Relaxed structures: C2/m Gd3BiO3(001) on P63/mmc WSe2(0001)

3 cells of Gd3BiO3(001) on 8 of WSe2(0001), with [130] along [5-4-10]; the film is strained by +0.0% and −3.2% in the plane and +1.9% along its normal. The learned potential PET-MAD placed the film on the substrate, for up to three pairs of terminations. DFT then relaxed up to 6 Å on each side of the interface, with the rest of the substrate held and the rest of the film rigid, and the same atoms of each slab alone.

The strained slab of C2/m Gd3BiO3(001) alone (18 Bi, 54 Gd and 54 O atoms), relaxed in r2SCAN+rVV10:
126
Lattice="-1.6497 8.5719 0 -8.2483 -2.8573 0 0 0 43.2" pbc="T T F"
O -3.701 -0.77 6.721
O -7 1.135 6.721
Gd -4.831 1.082 6.749
Gd -8.131 2.986 6.749
O -2.051 5.897 6.721
Gd -3.182 7.748 6.749
Bi -2 2.177 7.633
Bi -5.299 4.082 7.633
Bi -8.598 5.987 7.633
Gd -7.474 0.315 8.746
Gd -2.525 5.077 8.746
Gd -5.824 6.982 8.746
O -5.193 0.455 8.952
O -8.492 2.36 8.952
O -3.543 7.122 8.952
Gd -0.904 0.267 10.056
Gd -4.204 2.172 10.056
Gd -7.503 4.077 10.056
O -8.004 -0.607 10.846
O -3.055 4.155 10.846
O -6.355 6.06 10.846
O -2.617 1.111 11.245
O -5.916 3.015 11.246
O -9.215 4.92 11.245
Gd -6.417 -1.665 12.078
Gd -1.468 3.097 12.078
Gd -4.768 5.002 12.078
O -5.442 0.053 13.09
O -8.741 1.957 13.09
O -3.792 6.72 13.09
Gd -3.216 0.103 13.218
Gd -6.515 2.008 13.218
Gd -1.566 6.77 13.218
Bi -0.365 1.166 14.439
Bi -3.664 3.071 14.439
Bi -6.964 4.976 14.439
O -3.537 -0.489 15.351
O -6.836 1.416 15.351
O -1.887 6.178 15.351
Gd -5.72 -0.504 15.702
Gd -9.019 1.401 15.702
Gd -4.07 6.163 15.702
Gd -2.76 0.932 16.954
Gd -6.06 2.837 16.954
Gd -9.359 4.742 16.954
O -4.944 0.921 17.302
O -8.244 2.825 17.302
O -3.295 7.588 17.302
Bi -8.108 -0.742 18.216
Bi -3.159 4.02 18.216
Bi -6.458 5.925 18.216
Gd -5.268 0.327 19.434
Gd -8.568 2.232 19.434
Gd -3.619 6.994 19.434
O -3.04 0.379 19.561
O -6.34 2.284 19.561
O -1.391 7.046 19.561
Gd -2.062 2.093 20.576
Gd -5.362 3.998 20.576
Gd -8.661 5.903 20.576
O -5.865 -0.686 21.439
O -0.916 4.076 21.439
O -4.215 5.981 21.439
O -0.487 0.985 21.763
O -3.787 2.89 21.763
O -7.086 4.795 21.763
Gd -7.59 0.113 22.626
Gd -2.641 4.875 22.626
Gd -5.941 6.78 22.626
O -3.315 -0.075 23.639
O -6.615 1.83 23.639
O -1.666 6.593 23.639
Gd -1.09 -0.024 23.767
Gd -4.389 1.881 23.767
Gd -7.688 3.786 23.767
Bi -6.487 -1.819 24.988
Bi -1.538 2.944 24.988
Bi -4.838 4.848 24.988
O -4.71 1.289 25.9
O -8.009 3.193 25.9
O -3.06 7.956 25.9
Gd -3.594 -0.631 26.251
Gd -6.893 1.274 26.251
Gd -1.944 6.037 26.251
Gd -0.634 0.805 27.502
Gd -3.934 2.71 27.502
Gd -7.233 4.615 27.502
O -2.818 0.794 27.851
O -6.118 2.698 27.851
O -9.417 4.603 27.851
Bi -5.982 -0.869 28.764
Bi -1.033 3.893 28.764
Bi -4.332 5.798 28.764
Gd -3.142 0.2 29.983
Gd -6.442 2.104 29.983
Gd -1.493 6.867 29.983
O -0.914 0.252 30.11
O -4.214 2.157 30.11
O -7.513 4.062 30.11
Gd -8.184 -0.891 31.124
Gd -3.235 3.871 31.124
Gd -6.535 5.776 31.124
O -3.747 -0.825 31.932
O -7.046 1.08 31.932
O -2.097 5.842 31.932
O -6.586 -1.934 32.324
O -1.638 2.828 32.324
O -4.937 4.733 32.324
Gd -5.447 0.044 33.105
Gd -8.746 1.948 33.105
Gd -3.797 6.711 33.105
O -1.138 -0.122 34.151
O -4.437 1.783 34.151
O -7.736 3.688 34.151
Gd -2.169 1.901 34.367
Gd -5.469 3.806 34.367
Gd -8.768 5.711 34.367
Bi -7.665 0.003 35.608
Bi -2.716 4.766 35.608
Bi -6.016 6.67 35.608
O -2.651 1.067 36.37
Gd -4.79 1.171 36.35
O -5.95 2.972 36.37
Gd -8.09 3.076 36.35
O -9.249 4.877 36.37
Gd -3.141 7.839 36.35
